Relaxed point defects in Li8TaNb7O24 (R3)

Each is one defect in a periodic cell, named by the atoms that it adds and removes. Nearby atoms may have rearranged, and its site needn't be the most stable one. Unless it was free, the lattice is the bulk crystal's, which may come from another functional.

Nb in place of one O atom (Li16Nb15O47Ta2, charge +7), loosely relaxed in r2SCAN:
80
Lattice="-5.1372 -8.8978 0 -10.2743 0 0 0 -5.9319 -9.2493" pbc="T T T"
Li -2.638 -10.289 -9.138
O -14.478 -13.23 -8.669
O -6.908 -11.772 -8.653
O -9.492 -10.334 -8.661
O -6.979 -8.776 -8.652
O -9.314 -13.126 -8.641
O -12.03 -11.998 -8.647
O -4.586 -10.284 -8.596
O -11.644 -8.65 -8.629
O -4.202 -7.628 -8.647
O -7.054 -5.889 -8.641
O -1.929 -5.782 -8.636
Nb -2.545 -7.353 -7.758
Nb -5.031 -11.898 -7.683
Ta -10.455 -11.974 -7.639
Nb -7.783 -10.297 -7.646
Nb -7.427 -7.231 -7.348
Li -7.768 -13.342 -7.004
Li -4.966 -8.948 -7.015
Li -10.406 -8.91 -6.757
Li -7.763 -4.384 -6.77
O -8.718 -11.543 -6.373
O -11.247 -10.59 -6.372
O -8.411 -8.829 -6.438
O -3.199 -8.786 -6.357
O -8.667 -6.099 -6.417
O -5.819 -4.422 -6.367
O -0.764 -4.36 -6.378
O -13.936 -11.679 -6.312
O -6.263 -10.499 -6.345
O -11.287 -7.27 -6.314
O -5.922 -7.34 -6.322
O -3.439 -6.09 -6.321
Nb -12.883 -10.279 -5.387
Nb -10.381 -5.88 -5.438
Nb -4.969 -5.866 -5.258
Nb -7.674 -10.409 -4.794
Li -2.562 -7.42 -4.766
Li -15.371 -11.851 -4.685
Li -10.358 -11.776 -4.74
O -14.499 -10.183 -4.058
O -6.722 -5.766 -4.138
O -9.396 -4.612 -4.114
O -4.234 -4.471 -4.074
O -7.031 -2.839 -4.078
O -9.388 -10.262 -3.992
O -12.02 -9.049 -4
O -9.686 -7.347 -4.013
O -4.447 -7.298 -3.955
O -11.901 -5.785 -4.04
O -6.816 -8.981 -3.906
Li -7.775 -7.322 -3.905
O -1.809 -2.937 -3.878
Nb -7.708 -4.392 -3.294
Nb -10.396 -8.816 -3.065
Ta -5.041 -8.854 -2.996
Nb -2.659 -4.616 -2.989
Li -10.221 -5.957 -2.482
Li -7.691 -1.525 -2.303
Li -5.27 -5.955 -2.18
O -8.332 -5.903 -1.872
O -6.14 -4.256 -1.797
O -8.642 -3.165 -1.753
O -13.843 -8.779 -1.675
O -8.733 -8.731 -1.726
O -11.195 -7.553 -1.687
O -6.083 -7.624 -1.669
O -3.327 -5.906 -1.706
O -11.272 -4.441 -1.735
Li -2.55 -1.448 -1.737
O -3.429 -3.162 -1.648
O -5.823 -1.383 -1.638
O -0.592 -1.416 -1.643
Nb -10.348 -3.095 -0.921
Nb -5.124 -2.957 -0.855
Nb -7.814 -7.393 -0.801
Li -7.704 -4.493 -0.812
Nb -12.825 -7.445 -0.732
Li -5.306 -8.718 -0.187
Li -10.26 -8.933 -0.073

Nb in place of one O atom (Li16Nb15O47Ta2, charge -1), loosely relaxed in r2SCAN:
80
Lattice="-5.1372 -8.8978 0 -10.2743 0 0 0 -5.9319 -9.2493" pbc="T T T"
Li -7.675 -10.412 -9.225
O -14.387 -13.232 -8.608
O -9.3 -13.216 -8.585
O -11.93 -12.053 -8.602
O -9.574 -10.341 -8.58
O -4.404 -10.328 -8.625
O -6.726 -8.777 -8.581
O -9.387 -7.565 -8.6
O -7.012 -5.861 -8.62
O -6.783 -12.133 -8.518
O -11.88 -8.825 -8.51
O -4.315 -7.541 -8.485
Ta -10.271 -11.882 -7.679
Nb -5.053 -11.854 -7.697
Nb -7.714 -7.378 -7.727
Nb -2.567 -7.373 -7.223
Li -12.819 -13.337 -7.017
Li -10.291 -8.89 -6.994
Li -5.134 -8.863 -7.002
Li -7.689 -13.239 -6.906
O -6.025 -10.518 -6.36
O -13.848 -11.781 -6.263
O -8.7 -11.717 -6.331
O -11.171 -10.573 -6.301
O -8.412 -8.809 -6.316
O -6.129 -7.282 -6.276
O -8.546 -6.084 -6.281
O -0.682 -4.384 -6.283
O -5.826 -4.348 -6.282
O -3.339 -8.935 -6.195
O -11.154 -7.276 -6.222
O -3.459 -5.958 -6.19
Nb -7.689 -10.338 -5.487
Nb -12.798 -10.467 -5.299
Nb -5.237 -5.911 -5.321
Nb -10.174 -5.811 -5.317
Li -7.685 -7.386 -4.671
Li -15.37 -11.855 -4.646
Li -10.317 -11.864 -4.632
Li -12.842 -7.411 -4.392
O -1.868 -2.904 -4.06
O -9.272 -10.26 -4.045
O -11.947 -9.075 -3.957
O -6.798 -9.077 -4.017
O -9.549 -7.357 -3.963
O -6.694 -5.773 -3.971
O -9.377 -4.615 -3.961
O -14.45 -10.256 -3.935
O -4.469 -7.336 -3.95
O -11.831 -5.805 -3.949
O -4.257 -4.582 -3.939
O -7.056 -2.894 -3.937
Nb -10.232 -8.889 -3.1
Ta -5.137 -8.888 -3.067
Nb -2.571 -4.415 -3.112
Li -7.712 -10.432 -2.898
Nb -7.707 -4.484 -2.814
Li -12.856 -10.417 -2.381
Li -10.253 -5.932 -2.383
Li -5.128 -5.903 -2.354
O -8.763 -8.874 -1.658
O -13.822 -8.763 -1.689
O -11.169 -7.573 -1.696
O -8.415 -5.922 -1.72
O -3.249 -5.856 -1.668
O -11.27 -4.337 -1.653
O -3.356 -3.078 -1.713
O -5.848 -1.416 -1.662
O -0.743 -1.341 -1.672
O -5.966 -7.602 -1.647
O -6.101 -4.315 -1.631
O -8.633 -3.126 -1.646
Nb -12.82 -7.386 -0.8
Nb -10.36 -3.01 -0.661
Nb -5.098 -2.844 -0.68
Nb -7.585 -7.521 -0.612
Nb -2.542 -1.349 -0.458
Li -15.253 -8.885 -0.146
Li -10.297 -8.828 -0.046
Li -12.821 -4.507 -0.044

Nb in place of one O atom (Li16Nb15O47Ta2, charge +2, atomic moments summing to 0.8 μB), loosely relaxed in r2SCAN:
80
Lattice="-5.1372 -8.8978 0 -10.2743 0 0 0 -5.9319 -9.2493" pbc="T T T"
Li -7.652 -10.357 -9.184
O -14.386 -13.255 -8.599
O -9.294 -13.194 -8.596
O -11.937 -12.049 -8.589
O -4.45 -10.372 -8.648
O -9.578 -10.335 -8.564
O -6.694 -8.758 -8.579
O -11.861 -8.747 -8.605
O -9.352 -7.573 -8.608
O -4.215 -7.646 -8.592
O -6.993 -5.853 -8.601
O -6.803 -12.136 -8.513
Nb -5.006 -11.871 -7.661
Nb -7.708 -7.36 -7.71
Ta -10.296 -11.909 -7.648
Nb -2.557 -7.364 -7.207
Li -5.16 -8.896 -7.056
Li -12.813 -13.349 -7.016
Li -10.256 -8.9 -6.972
Li -7.694 -13.205 -6.892
O -6.026 -10.545 -6.355
O -13.848 -11.792 -6.254
O -8.725 -11.702 -6.316
O -11.195 -10.564 -6.305
O -3.333 -8.957 -6.288
O -8.382 -8.791 -6.301
O -6.08 -7.275 -6.289
O -8.536 -6.083 -6.268
O -5.819 -4.36 -6.267
O -0.695 -4.412 -6.298
O -11.141 -7.285 -6.245
O -3.449 -5.948 -6.209
Nb -7.683 -10.339 -5.488
Nb -12.813 -10.425 -5.318
Nb -5.21 -5.919 -5.324
Nb -10.181 -5.837 -5.339
Li -7.708 -7.448 -4.662
Li -10.257 -11.854 -4.639
Li -5.143 -11.819 -4.643
Li -12.841 -7.391 -4.204
O -9.287 -10.224 -4.045
O -11.946 -9.084 -3.978
O -6.789 -9.11 -3.99
O -9.576 -7.34 -3.953
O -6.72 -5.815 -3.963
O -9.386 -4.576 -3.975
O -7.026 -2.928 -3.954
O -1.908 -2.897 -4.037
O -14.429 -10.256 -3.916
O -4.483 -7.369 -3.946
O -11.832 -5.777 -3.948
O -4.266 -4.613 -3.907
Nb -10.248 -8.879 -3.096
Nb -2.567 -4.415 -3.093
Ta -5.143 -8.899 -3.049
Nb -7.714 -4.471 -3.006
Li -7.779 -10.415 -2.909
Li -12.861 -10.366 -2.362
Li -10.314 -5.947 -2.401
Li -5.105 -5.921 -2.34
O -13.848 -8.754 -1.67
O -8.661 -8.845 -1.674
O -11.168 -7.602 -1.682
O -8.483 -5.904 -1.744
O -3.225 -5.85 -1.653
O -11.27 -4.299 -1.661
O -3.434 -3.023 -1.682
O -5.83 -1.427 -1.675
O -6.018 -7.619 -1.634
O -6.157 -4.367 -1.614
O -8.585 -3.139 -1.639
O -0.747 -1.414 -1.576
Nb -12.821 -7.387 -0.774
Nb -5.198 -2.943 -0.753
Nb -7.624 -7.271 -0.667
Nb -10.216 -3.093 -0.673
Nb -2.537 -1.298 -0.466
Li -15.225 -8.898 -0.136
Li -10.298 -8.829 -0.036
Li -12.819 -4.489 -0.022

Nb in place of one O atom (Li16Nb15O47Ta2, charge +4, atomic moments summing to 0.9 μB), loosely relaxed in r2SCAN:
80
Lattice="-5.1372 -8.8978 0 -10.2743 0 0 0 -5.9319 -9.2493" pbc="T T T"
Li -12.826 -10.339 -9.222
O -9.62 -10.607 -8.719
O -4.203 -7.567 -8.659
O -6.997 -5.933 -8.727
O -9.319 -13.302 -8.585
O -14.465 -13.21 -8.616
O -12.021 -12.098 -8.557
O -6.929 -11.789 -8.576
O -4.425 -10.325 -8.627
O -6.623 -8.828 -8.601
O -11.786 -8.699 -8.582
O -1.885 -5.796 -8.576
O -9.091 -8.347 -7.981
Nb -5.126 -11.822 -7.726
Nb -2.587 -7.343 -7.717
Ta -10.36 -12.055 -7.601
Nb -7.931 -10.082 -7.576
Nb -7.55 -7.195 -7.481
Li -5.089 -8.917 -7.051
Li -7.735 -13.324 -6.935
Li -12.956 -13.223 -6.921
Li -10.638 -8.891 -6.947
O -8.75 -11.634 -6.381
O -11.267 -10.614 -6.36
O -6.209 -10.511 -6.374
O -13.965 -11.673 -6.273
O -3.26 -8.794 -6.319
O -11.306 -7.266 -6.268
O -8.634 -6.081 -6.347
O -3.472 -6.101 -6.267
O -5.876 -4.476 -6.285
O -0.712 -4.388 -6.335
O -6.083 -7.378 -6.229
Nb -12.903 -10.316 -5.407
Nb -10.374 -5.888 -5.385
Nb -5.083 -5.971 -5.286
Nb -7.654 -10.359 -4.902
Li -15.35 -11.863 -4.736
Li -10.327 -11.812 -4.691
Li -2.584 -7.39 -4.703
O -9.389 -10.194 -4.074
O -1.783 -3.051 -4.077
O -14.469 -10.221 -3.971
O -12.006 -9.028 -4.001
O -9.596 -7.347 -4
O -11.843 -5.817 -3.958
O -6.696 -5.766 -3.986
O -9.383 -4.6 -4.034
O -4.225 -4.573 -4.028
O -7.027 -2.833 -4.024
Li -7.708 -7.331 -3.898
O -4.464 -7.344 -3.905
O -6.802 -9.023 -3.82
Nb -7.714 -4.366 -3.199
Nb -10.383 -8.804 -3.082
Nb -2.612 -4.479 -3.042
Ta -5.03 -8.892 -2.93
Li -10.242 -5.894 -2.407
Li -5.206 -5.948 -2.307
Li -7.686 -1.5 -2.318
O -8.336 -5.895 -1.775
O -6.079 -4.279 -1.77
Li -2.485 -1.439 -1.78
O -8.704 -8.727 -1.703
O -11.177 -7.541 -1.689
O -3.269 -5.865 -1.685
O -11.233 -4.308 -1.661
O -3.411 -3.128 -1.682
O -5.791 -1.394 -1.691
O -13.821 -8.766 -1.634
O -6.064 -7.608 -1.609
O -8.554 -3.178 -1.64
O -0.53 -1.409 -1.509
Nb -5.131 -2.942 -0.814
Nb -12.829 -7.354 -0.74
Nb -7.791 -7.396 -0.743
Li -7.544 -4.572 -0.671
Nb -10.234 -3.068 -0.712
Li -10.264 -8.929 -0.138
Li -5.254 -8.728 -0.112

Nb in place of one O atom (Li16Nb15O47Ta2, charge +6, atomic moments summing to 0.9 μB), loosely relaxed in r2SCAN:
80
Lattice="-5.1372 -8.8978 0 -10.2743 0 0 0 -5.9319 -9.2493" pbc="T T T"
Li -2.643 -10.309 -9.203
O -14.468 -13.23 -8.666
O -9.329 -13.147 -8.647
O -12.038 -12.006 -8.635
O -6.893 -11.815 -8.616
O -9.522 -10.334 -8.627
O -4.548 -10.288 -8.611
O -6.962 -8.78 -8.629
O -11.668 -8.662 -8.616
O -4.229 -7.617 -8.623
O -7.051 -5.873 -8.643
O -1.928 -5.782 -8.614
Nb -2.556 -7.359 -7.757
Nb -5.04 -11.884 -7.695
Ta -10.443 -11.978 -7.644
Nb -7.783 -10.323 -7.536
Nb -7.408 -7.234 -7.39
Li -7.744 -13.372 -7.019
Li -4.965 -8.953 -7.023
Li -12.911 -13.292 -6.92
Li -10.431 -8.91 -6.764
O -8.756 -11.648 -6.361
O -8.442 -8.787 -6.42
O -8.665 -6.094 -6.439
O -5.849 -4.443 -6.372
O -0.739 -4.364 -6.36
O -13.908 -11.705 -6.315
O -11.233 -10.606 -6.343
O -6.152 -10.511 -6.345
O -3.193 -8.8 -6.349
O -5.932 -7.35 -6.308
O -11.291 -7.262 -6.315
O -3.451 -6.096 -6.31
Nb -12.889 -10.311 -5.391
Nb -10.346 -5.889 -5.444
Nb -4.994 -5.862 -5.267
Nb -7.702 -10.363 -4.881
Li -2.568 -7.418 -4.768
Li -10.36 -11.769 -4.731
Li -5.124 -11.848 -4.715
O -6.727 -5.767 -4.1
O -9.403 -4.612 -4.084
O -4.258 -4.487 -4.058
O -9.39 -10.251 -3.977
O -14.488 -10.196 -4.043
O -12.016 -9.044 -4.004
O -9.674 -7.338 -4.005
O -4.459 -7.305 -3.954
O -11.906 -5.79 -4.044
O -7.034 -2.834 -4.037
O -6.811 -9 -3.878
Li -7.762 -7.339 -3.938
O -1.832 -2.937 -3.928
Nb -7.717 -4.392 -3.255
Nb -10.399 -8.819 -3.066
Nb -2.629 -4.552 -3.052
Ta -5.045 -8.862 -2.999
Li -10.224 -5.953 -2.484
Li -7.699 -1.521 -2.309
Li -5.248 -5.939 -2.215
Li -2.536 -1.433 -1.91
O -8.342 -5.875 -1.823
O -6.142 -4.255 -1.769
O -13.845 -8.778 -1.669
O -8.725 -8.718 -1.718
O -6.076 -7.612 -1.659
O -11.194 -7.547 -1.685
O -3.311 -5.875 -1.717
O -11.273 -4.432 -1.735
O -8.639 -3.155 -1.722
O -3.437 -3.144 -1.653
O -5.826 -1.375 -1.635
O -0.587 -1.42 -1.617
Nb -10.346 -3.107 -0.89
Nb -12.846 -7.396 -0.771
Nb -7.8 -7.381 -0.791
Nb -5.124 -2.946 -0.843
Li -7.691 -4.454 -0.715
Li -5.3 -8.719 -0.184
Li -10.268 -8.91 -0.095

Nb in place of one Li atom (Li15Nb15O48Ta2, charge +4), loosely relaxed in r2SCAN:
80
Lattice="-5.1372 -8.8978 0 -10.2743 0 0 0 -5.9319 -9.2493" pbc="T T T"
O -14.446 -13.231 -8.578
O -9.266 -13.194 -8.593
O -11.927 -12.08 -8.59
O -6.802 -12.028 -8.623
O -9.629 -10.327 -8.595
O -4.444 -10.317 -8.6
O -11.87 -8.769 -8.631
O -6.716 -8.784 -8.604
O -9.372 -7.569 -8.575
O -4.25 -7.589 -8.603
O -7.016 -5.89 -8.625
O -1.86 -5.889 -8.568
Ta -10.27 -11.861 -7.668
Nb -5.192 -11.806 -7.676
Nb -2.591 -7.489 -7.67
Nb -7.623 -7.392 -7.672
Li -5.136 -8.9 -6.961
Li -12.808 -13.309 -6.95
Li -7.75 -13.335 -6.943
Li -10.259 -8.943 -6.949
O -13.856 -11.76 -6.259
O -8.711 -11.709 -6.287
O -11.197 -10.587 -6.298
O -6.022 -10.545 -6.306
O -8.397 -8.815 -6.264
O -3.266 -8.833 -6.299
O -11.248 -7.318 -6.283
O -6.125 -7.317 -6.296
O -8.582 -6.086 -6.278
O -3.438 -6.12 -6.263
O -5.785 -4.404 -6.292
O -0.707 -4.384 -6.271
Nb -10.273 -5.932 -5.487
Nb -12.878 -10.39 -5.41
Nb -7.697 -10.341 -5.412
Nb -5.115 -5.956 -5.41
Li -10.27 -11.867 -4.814
Li -15.394 -11.86 -4.621
Li -7.707 -7.434 -4.614
Li -2.586 -7.4 -4.618
O -9.292 -10.297 -3.997
O -14.401 -10.241 -3.962
O -11.957 -9.064 -3.972
O -6.809 -9.11 -3.957
O -4.481 -7.352 -3.962
O -6.713 -5.812 -3.972
O -4.273 -4.609 -3.992
O -6.982 -2.888 -3.992
O -1.88 -2.91 -3.978
O -9.656 -7.315 -3.852
O -11.778 -5.771 -3.856
O -9.378 -4.714 -3.848
Nb -10.317 -9.061 -3.078
Ta -5.136 -8.896 -3.077
Nb -7.537 -4.393 -3.07
Nb -2.688 -4.333 -3.076
Li -12.908 -10.347 -2.38
Li -7.647 -10.341 -2.386
Li -5.135 -6.002 -2.382
Nb -10.266 -5.93 -2.375
O -13.856 -8.757 -1.66
O -8.717 -8.759 -1.655
O -6.044 -7.622 -1.668
O -11.142 -7.502 -1.655
O -3.233 -5.865 -1.652
O -11.203 -4.4 -1.652
O -8.607 -3.168 -1.663
O -3.454 -3.133 -1.652
O -0.66 -1.427 -1.667
O -8.478 -5.895 -1.646
O -6.128 -4.342 -1.641
O -5.833 -1.418 -1.646
Nb -7.648 -7.578 -0.652
Nb -13.008 -7.383 -0.659
Nb -5.134 -2.961 -0.706
Nb -10.167 -2.831 -0.654
Li -10.27 -8.854 -0.016
Li -5.133 -8.897 -0.047
Li -12.808 -4.477 -0.007
Li -7.74 -4.466 -0.012

One interstitial Li atom (Li33Nb28O96Ta4, charge +1), loosely relaxed in r2SCAN:
161
Lattice="0 11.8638 4.6246 10.2743 -5.9319 4.6246 10.2743 5.9319 -4.6246" pbc="T T T"
Nb 7.703 4.45 -3.074
Nb 12.839 4.441 -3.078
Nb 10.271 8.9 -3.072
O 6.917 3.009 -1.634
O 12.161 3.025 -1.629
O 9.257 4.552 -1.627
O 14.414 4.568 -1.639
O 6.81 5.75 -1.628
O 11.938 5.75 -1.649
O 9.589 7.466 -1.643
O 11.849 9.02 -1.635
O 9.381 10.202 -1.644
Nb 12.858 1.495 -0.752
Nb 17.962 1.487 -0.756
Nb 10.268 5.923 -0.767
Nb 7.718 10.398 -0.755
Nb 10.277 14.813 -0.752
Nb 2.569 1.493 -0.741
Nb 7.696 1.482 -0.742
Li 5.127 2.965 -0.715
Nb 5.145 5.93 -0.743
Nb 15.423 5.883 -0.729
Nb 12.793 10.397 -0.727
Li 12.844 4.432 -0.054
Li 10.269 8.901 -0.055
Li 7.688 4.453 -0.026
Li 15.41 8.897 0.035
O 3.254 0.047 0.662
O 13.532 0.049 0.679
O 8.37 0.074 0.678
O 18.653 0.054 0.675
O 1.01 1.609 0.678
O 11.266 1.598 0.676
O 16.406 1.626 0.68
O 6.099 1.692 0.666
O 3.547 2.764 0.669
O 8.601 2.795 0.665
O 13.753 2.768 0.683
O 18.88 2.784 0.669
O 5.756 4.443 0.67
O 10.957 4.507 0.671
O 16.077 4.496 0.681
O 8.689 6.049 0.677
O 13.819 6.041 0.672
O 3.546 6.053 0.662
O 6.021 7.213 0.683
O 11.149 7.23 0.67
O 16.306 7.222 0.686
O 8.38 8.948 0.666
O 13.511 8.958 0.683
O 6.125 10.511 0.675
O 11.259 10.52 0.679
O 8.611 11.666 0.685
O 13.729 11.699 0.677
O 10.931 13.395 0.679
O 8.683 14.949 0.679
O 11.158 16.131 0.681
Nb 10.282 2.964 1.546
Nb 2.565 7.42 1.547
Nb 12.83 7.402 1.54
Nb 17.997 7.408 1.539
Nb 15.408 11.88 1.54
Nb 7.706 -1.489 1.553
Nb 12.845 -1.487 1.552
Ta 15.409 2.958 1.597
Nb 7.711 7.416 1.553
Nb 5.14 11.866 1.551
Ta 10.269 11.87 1.598
Ta 5.14 2.967 1.781
Li 12.842 1.487 2.247
Li 10.273 5.934 2.24
Li 10.273 14.832 2.247
Li 2.566 1.478 2.252
Li 7.714 1.488 2.252
Li 17.975 1.49 2.252
Li 5.129 5.941 2.253
Li 15.413 5.92 2.252
Li 7.71 10.386 2.253
Li 12.828 10.388 2.252
O 7.022 -2.9 2.987
O 12.163 -2.903 3.003
O 9.285 -1.356 2.979
O 14.479 -1.439 2.993
O 6.807 -0.172 2.985
O 11.974 -0.183 2.992
O 4.438 1.538 3.032
O 9.599 1.539 2.981
O 14.736 1.534 2.972
O 6.72 3.079 3.033
O 11.845 3.092 2.993
O 16.967 3.102 2.983
O 4.24 4.287 3.024
O 9.381 4.275 2.98
O 14.507 4.252 2.973
O 1.881 5.994 2.987
O 7.019 5.989 2.993
O 12.156 5.994 2.988
O 17.303 5.994 2.991
O 4.139 7.548 2.979
O 9.272 7.535 2.986
O 14.416 7.522 2.958
O 19.552 7.534 2.986
O 1.67 8.72 2.989
O 6.802 8.728 2.976
O 11.945 8.715 2.985
O 17.096 8.731 2.954
O 9.609 10.448 2.985
O 14.712 10.447 2.96
O 4.446 10.468 2.999
O 6.702 11.989 3.001
O 11.83 12.004 2.978
O 16.977 11.992 2.988
O 9.361 13.168 2.964
O 14.518 13.174 2.982
O 4.275 13.266 2.988
Nb 15.412 8.899 3.786
Nb 10.288 0 3.858
Nb 7.745 4.487 3.898
Nb 12.827 4.457 3.873
Nb 5.133 8.91 3.858
Nb 10.282 8.881 3.869
Li 7.703 -1.488 4.57
Li 12.853 -1.504 4.603
Li 10.287 2.975 4.57
Li 15.413 2.966 4.586
Li 2.552 7.421 4.57
Li 7.71 7.416 4.571
Li 12.836 7.419 4.57
Li 17.979 7.408 4.57
Li 5.146 11.873 4.598
Li 10.272 11.861 4.586
Li 15.417 11.867 4.569
O 10.962 -1.428 5.301
O 8.705 0.109 5.292
O 11.163 1.304 5.3
O 8.403 3.019 5.298
O 13.526 3.03 5.301
O 6.133 4.58 5.306
O 11.266 4.596 5.303
O 8.612 5.743 5.31
O 13.736 5.762 5.308
O 5.822 7.487 5.291
O 10.933 7.467 5.306
O 16.082 7.473 5.263
O 3.556 9.016 5.296
O 8.69 9.028 5.29
O 13.839 9.028 5.265
O 6.026 10.207 5.305
O 11.174 10.194 5.304
O 16.308 10.193 5.264
Ta 10.284 5.932 6.223
Li 15.417 8.9 6.454
Li 10.274 0.002 6.865
Li 7.716 4.461 6.878
Li 12.842 4.451 6.872
Li 5.137 8.902 6.865
Li 10.272 8.895 6.876
O 9.612 4.514 7.605
O 11.849 6.067 7.595
O 9.373 7.22 7.601
Li 10.272 5.933 9.211

One Li vacancy (Li31Nb28O96Ta4, charge -1), loosely relaxed in r2SCAN:
159
Lattice="0 11.8638 4.6246 10.2743 -5.9319 4.6246 10.2743 5.9319 -4.6246" pbc="T T T"
Nb 12.831 4.446 -3.081
Nb 7.713 4.462 -3.081
Nb 10.285 8.886 -3.082
O 7.019 3.023 -1.636
O 12.163 3.029 -1.618
O 9.281 4.566 -1.646
O 14.421 4.572 -1.638
O 6.81 5.753 -1.624
O 11.953 5.764 -1.65
O 9.583 7.477 -1.645
O 11.844 9.024 -1.621
O 9.377 10.211 -1.642
Nb 2.538 1.459 -0.762
Nb 7.688 1.487 -0.754
Nb 12.861 1.495 -0.752
Nb 18.02 1.47 -0.76
Nb 5.138 5.914 -0.752
Nb 10.277 5.934 -0.781
Nb 15.423 5.916 -0.753
Nb 7.719 10.4 -0.754
Nb 12.828 10.393 -0.751
Nb 10.27 14.874 -0.761
Li 7.693 4.446 -0.059
Li 12.853 4.439 -0.058
Li 10.278 8.912 -0.059
O 3.247 0.045 0.652
O 13.529 0.048 0.667
O 8.387 0.057 0.678
O 18.569 0.087 0.691
O 6.138 1.624 0.681
O 11.265 1.593 0.672
O 16.391 1.648 0.66
O 1.058 1.67 0.688
O 3.501 2.772 0.666
O 8.604 2.789 0.668
O 13.743 2.772 0.686
O 18.885 2.792 0.654
O 5.803 4.506 0.682
O 10.96 4.507 0.662
O 16.072 4.508 0.682
O 3.547 6.056 0.667
O 8.693 6.051 0.662
O 13.826 6.058 0.663
O 6.018 7.24 0.676
O 11.165 7.238 0.665
O 16.305 7.235 0.682
O 8.387 8.948 0.664
O 13.535 8.963 0.672
O 6.125 10.503 0.678
O 11.271 10.517 0.682
O 8.608 11.664 0.686
O 13.742 11.692 0.672
O 10.925 13.375 0.661
O 8.687 14.961 0.653
O 11.188 16.037 0.695
Nb 12.844 -1.492 1.55
Nb 10.281 2.962 1.543
Nb 7.702 7.412 1.543
Nb 12.845 7.421 1.543
Nb 7.703 -1.494 1.554
Ta 5.135 2.965 1.585
Ta 15.416 2.964 1.586
Nb 2.562 7.42 1.551
Nb 17.994 7.417 1.554
Nb 5.133 11.873 1.554
Ta 10.278 11.868 1.585
Nb 15.422 11.868 1.55
Li 2.583 1.502 2.235
Li 7.705 1.49 2.248
Li 12.851 1.484 2.245
Li 17.96 1.488 2.241
Li 5.131 5.93 2.246
Li 10.275 5.935 2.225
Li 15.41 5.933 2.247
Li 7.71 10.383 2.248
Li 12.842 10.392 2.245
Li 10.28 14.816 2.23
O 7.032 -2.909 2.991
O 12.158 -2.91 2.988
O 9.289 -1.362 2.98
O 14.414 -1.362 2.984
O 6.819 -0.175 2.991
O 11.95 -0.171 2.979
O 4.475 1.548 2.978
O 9.591 1.543 2.985
O 14.745 1.546 2.976
O 6.705 3.106 2.975
O 11.845 3.083 2.983
O 16.97 3.105 2.976
O 4.235 4.259 2.969
O 9.384 4.277 2.965
O 14.502 4.262 2.968
O 1.885 5.996 2.986
O 7.018 5.998 2.985
O 12.156 5.996 2.972
O 17.292 6 2.997
O 4.143 7.536 2.984
O 9.279 7.533 2.97
O 14.418 7.539 2.983
O 19.552 7.549 2.99
O 1.67 8.728 2.982
O 6.81 8.725 2.98
O 11.955 8.725 2.979
O 17.083 8.734 2.975
O 4.446 10.435 2.982
O 9.607 10.438 2.977
O 14.725 10.442 2.986
O 6.706 11.98 2.995
O 11.837 12 2.974
O 16.989 11.988 2.986
O 4.234 13.166 2.986
O 9.371 13.152 2.97
O 14.519 13.172 2.979
Nb 10.278 -0.003 3.864
Nb 7.727 4.469 3.865
Nb 12.819 4.459 3.867
Nb 5.134 8.901 3.864
Nb 10.282 8.874 3.866
Nb 15.418 8.903 3.863
Li 7.692 -1.491 4.568
Li 12.848 -1.505 4.571
Li 5.146 2.965 4.574
Li 10.279 2.982 4.563
Li 15.409 2.973 4.574
Li 2.548 7.423 4.571
Li 7.717 7.404 4.563
Li 12.828 7.412 4.563
Li 17.997 7.408 4.569
Li 5.137 11.882 4.568
Li 10.27 11.857 4.574
Li 15.429 11.879 4.57
O 10.957 -1.412 5.305
O 8.692 0.114 5.298
O 11.159 1.314 5.301
O 8.386 3.014 5.275
O 13.524 3.027 5.294
O 6.129 4.57 5.293
O 11.264 4.598 5.278
O 8.62 5.736 5.284
O 13.744 5.755 5.28
O 5.832 7.474 5.297
O 10.933 7.462 5.281
O 16.103 7.474 5.298
O 3.569 9.013 5.305
O 8.687 9.026 5.275
O 13.827 9.009 5.296
O 6.023 10.208 5.302
O 11.164 10.199 5.298
O 16.293 10.195 5.308
Ta 10.276 5.933 6.231
Li 12.844 4.444 6.847
Li 7.699 4.458 6.847
Li 10.283 8.906 6.848
Li 10.271 0.012 6.875
Li 5.147 8.901 6.875
Li 15.407 8.893 6.875
O 9.577 4.48 7.518
O 11.88 6.059 7.516
O 9.357 7.265 7.511
